Relaxed surfaces of Pd3C (R-3c)

Miller indices refer to the conventional cell with roughly a = 5.0 Å, c = 14.2 Å. A slab's termination, or an adsorbate's site, needn't be the most stable one. Unless it was free, the lattice is the bulk crystal's, which may come from another functional.

A (01-12) slab (6 C and 18 Pd atoms), relaxed in r2SCAN with the first 8 atoms held:
24
Lattice="5.0667 0 0 0 5.5666 0 0 0 24.2324" pbc="T T F"
Pd 0.846 2.252 10.873
Pd 1.687 5.035 10.873
C 0 0.477 11.493
C 2.533 3.261 11.493
Pd 3.38 1.486 12.112
Pd 4.22 4.27 12.112
Pd 0.841 0.716 13.359
Pd 1.693 3.499 13.359
Pd 4.224 1.777 7.305
Pd 3.376 4.56 7.305
C 2.547 2.773 7.789
C 5.053 5.557 7.789
Pd 1.675 0.983 8.228
Pd 0.858 3.767 8.228
Pd 4.236 0.218 9.65
Pd 3.364 3.001 9.65
Pd 4.204 2.717 14.549
Pd 3.396 5.5 14.549
C 5.06 0.968 15.275
C 2.54 3.752 15.275
Pd 1.669 1.974 15.855
Pd 0.864 4.757 15.855
Pd 4.13 1.189 16.97
Pd 3.47 3.972 16.97

A (01-12) slab (12 C and 36 Pd atoms), relaxed in r2SCAN:
48
Lattice="5.5666 0 0 0 10.1333 0 0 0 25.4795" pbc="T T F"
Pd 0.243 0.933 7.279
Pd 3.026 1.604 7.285
Pd 2.269 9.28 8.427
Pd 5.056 3.378 8.45
Pd 2.239 4.208 8.488
Pd 5.016 8.459 8.463
C 0.463 0.016 8.975
C 3.245 2.511 8.987
C 0.474 5.027 9.036
C 3.255 7.633 9.013
Pd 4.25 5.928 9.44
Pd 1.465 6.737 9.447
Pd 4.284 0.87 9.708
Pd 1.5 1.66 9.708
Pd 3.495 3.385 10.911
Pd 0.704 4.221 10.889
Pd 3.483 8.427 10.864
Pd 0.714 9.29 10.886
Pd 5.5 6.729 12.049
Pd 2.731 0.857 12.133
Pd 5.51 1.699 12.138
Pd 2.714 5.911 12.063
C 0.955 0 12.74
C 0.955 5.067 12.74
C 3.747 7.574 12.719
C 3.729 2.559 12.76
Pd 1.967 8.435 13.342
Pd 4.746 9.276 13.346
Pd 1.977 3.404 13.43
Pd 4.762 4.223 13.417
Pd 1.196 0.843 14.593
Pd 3.993 1.706 14.616
Pd 1.206 5.912 14.59
Pd 3.982 6.749 14.568
Pd 0.41 8.473 15.772
Pd 3.192 9.263 15.771
Pd 0.445 3.397 16.032
Pd 3.226 4.205 16.039
C 1.436 5.106 16.443
C 4.221 2.501 16.466
C 4.232 7.622 16.493
C 1.447 10.118 16.505
Pd 2.46 1.674 17.016
Pd 5.238 5.925 16.992
Pd 2.421 6.755 17.029
Pd 5.207 0.853 17.053
Pd 4.45 8.529 18.195
Pd 1.667 9.2 18.2

A (11-23) slab (20 C and 60 Pd atoms), relaxed in r2SCAN:
80
Lattice="8.7757 0 0 -2.9252 10.742 0 0 0 25.4491" pbc="T T F"
C 5.844 4.645 7.509
Pd 2.913 6.36 8.124
Pd 5.796 6.436 8.11
Pd 1.416 0.932 8.16
Pd 4.494 0.967 8.184
Pd 7.379 0.962 8.204
Pd -0.111 6.363 8.172
C -0.004 2.351 8.288
C -1.494 7.881 8.346
Pd 1.394 3.812 8.449
Pd 4.382 3.848 8.404
Pd 7.307 3.869 8.429
Pd 0.02 9.195 8.476
Pd 3.003 9.222 8.472
Pd 5.878 9.236 8.49
C 3.006 0.333 9.3
C 1.477 5.701 9.278
Pd 2.949 2.147 10.285
Pd 0.005 2.165 10.331
Pd 5.871 2.176 10.319
Pd 1.492 7.511 10.322
Pd 4.397 7.519 10.309
Pd -1.442 7.509 10.351
C 2.943 8.975 10.414
C 4.397 3.591 10.496
Pd 2.908 5.005 10.633
Pd 0.007 5.041 10.686
Pd 5.856 5.035 10.71
Pd -1.425 10.416 10.696
Pd 1.458 10.375 10.687
Pd 4.411 10.407 10.694
C 7.303 1.499 11.636
C 5.847 6.87 11.638
Pd 1.476 3.346 12.497
Pd 4.391 3.347 12.54
Pd 0.007 8.717 12.521
Pd 2.92 8.712 12.523
Pd 7.315 3.336 12.567
Pd 5.848 8.703 12.557
C 0 4.78 12.725
C -1.463 10.151 12.725
Pd -0.007 0.842 12.928
Pd 5.856 0.847 12.926
Pd 2.928 0.857 12.892
Pd 1.461 6.223 12.882
Pd 4.384 6.212 12.909
Pd -1.476 6.213 12.952
C 2.929 2.689 13.812
C 1.472 8.06 13.813
Pd 2.92 4.524 14.739
Pd -0.007 4.518 14.763
Pd 5.868 4.554 14.816
Pd -1.5 9.885 14.753
Pd 1.439 9.894 14.756
Pd 4.393 9.926 14.762
C 5.833 0.584 15.035
C 4.379 5.968 14.953
Pd 4.378 2.04 15.14
Pd 7.284 2.048 15.127
Pd 1.442 2.051 15.098
Pd -0.005 7.394 15.118
Pd 2.905 7.383 15.13
Pd 5.827 7.412 15.164
C 5.77 9.226 16.149
C 7.298 3.859 16.171
Pd 2.898 0.324 16.959
Pd 5.773 0.337 16.977
Pd -0.02 0.364 16.973
Pd -1.394 5.748 17
Pd 1.469 5.69 17.02
Pd 4.394 5.712 17.045
C 1.494 1.678 17.103
C 0.004 7.208 17.161
Pd 1.397 8.597 17.245
Pd 2.98 3.123 17.339
Pd 0.111 3.196 17.278
Pd 5.863 3.2 17.325
Pd -1.416 8.627 17.289
Pd 4.282 8.593 17.265
C 2.931 4.914 17.94

A (11-26) slab (12 C and 36 Pd atoms), relaxed in r2SCAN:
48
Lattice="7.5271 0 0 -3.4105 8.0859 0 0 0 23.5113" pbc="T T F"
Pd 1.149 6.912 7.225
Pd 3.418 1.448 7.28
Pd 2.117 4.057 7.297
C 4.035 3.261 7.491
C 0.316 3.295 7.61
Pd 5.995 2.575 7.7
Pd 4.753 5.144 7.742
Pd 3.675 7.933 7.788
Pd -0.122 4.771 8.826
Pd -1.199 7.444 8.811
Pd 1.053 1.989 8.852
C 0.7 6.67 9.099
C 4.436 6.675 9.078
Pd 4.864 0.491 9.472
Pd 3.742 3.202 9.511
Pd 2.554 5.871 9.495
Pd 6.352 2.659 10.623
Pd 5.203 5.4 10.576
Pd 4.102 8.044 10.629
C 0.693 1.867 10.924
C 4.477 1.874 10.932
Pd 1.421 3.781 11.149
Pd 0.312 6.487 11.147
Pd 2.586 1.095 11.172
Pd 2.943 6 12.34
Pd 5.217 0.607 12.364
Pd 4.108 3.313 12.363
C 1.053 5.22 12.579
C 4.836 5.227 12.588
Pd 0.326 1.695 12.935
Pd -0.823 4.435 12.889
Pd -1.984 7.136 12.882
Pd 2.976 1.223 14.017
Pd 1.787 3.892 14
Pd 0.665 6.603 14.039
C 1.093 0.419 14.433
C 4.829 0.424 14.412
Pd 5.651 2.323 14.686
Pd 4.476 5.105 14.659
Pd 3.318 7.736 14.7
Pd -1.556 7.247 15.723
Pd 0.776 1.95 15.769
Pd -0.466 4.52 15.811
C 5.213 3.799 15.901
C 1.494 3.833 16.02
Pd 3.412 3.037 16.214
Pd 2.111 5.646 16.232
Pd 4.38 0.182 16.286

A (10-10) slab (16 C and 48 Pd atoms), relaxed in r2SCAN:
64
Lattice="5.0667 0 0 0 14.208 0 0 0 24.5247" pbc="T T F"
Pd 4.127 1.321 7.224
Pd 4.348 5.852 7.248
Pd 0.939 8.425 7.224
Pd 0.719 12.956 7.248
C 2.471 2.415 7.337
Pd 0.913 3.505 7.265
C 2.595 9.519 7.337
Pd 4.154 10.609 7.265
C 0.088 7.072 8.524
C 4.978 14.176 8.524
Pd 1.67 1.12 8.583
Pd 3.433 3.613 8.555
Pd 1.762 5.931 8.61
Pd 3.396 8.224 8.583
Pd 1.633 10.717 8.555
Pd 3.304 13.035 8.61
Pd 4.239 1.172 10.093
Pd 0.881 3.547 10.08
C 2.571 4.758 10.084
Pd 4.251 5.938 10.087
Pd 0.828 8.276 10.093
Pd 4.186 10.651 10.08
C 2.495 11.862 10.084
Pd 0.815 13.042 10.087
Pd 1.706 1.171 11.523
C 0.024 2.361 11.522
Pd 3.401 3.548 11.521
Pd 1.689 5.909 11.543
Pd 3.361 8.275 11.523
C 5.042 9.465 11.522
Pd 1.666 10.652 11.521
Pd 3.378 13.013 11.543
C 2.558 0.007 13.003
Pd 4.239 1.197 13.002
Pd 0.845 3.563 12.982
Pd 4.199 5.924 13.004
C 2.509 7.111 13.003
Pd 0.827 8.301 13.002
Pd 4.222 10.667 12.982
Pd 0.867 13.028 13.004
Pd 1.706 1.196 14.432
Pd 3.349 3.534 14.438
C 5.029 4.714 14.44
Pd 1.652 5.925 14.445
Pd 3.361 8.3 14.432
Pd 1.718 10.638 14.438
C 0.038 11.818 14.44
Pd 3.414 13.029 14.445
Pd 4.204 1.248 15.941
Pd 0.771 3.541 15.915
Pd 0.863 8.352 15.941
Pd 4.296 10.645 15.915
C 2.445 2.4 16
Pd 4.167 5.859 15.97
C 2.622 9.504 16
Pd 0.9 12.963 15.97
C 0.062 7.057 17.188
C 5.005 14.161 17.188
Pd 1.594 1.047 17.301
Pd 3.252 3.62 17.277
Pd 1.621 5.967 17.26
Pd 3.473 8.151 17.301
Pd 1.815 10.724 17.277
Pd 3.446 13.071 17.26
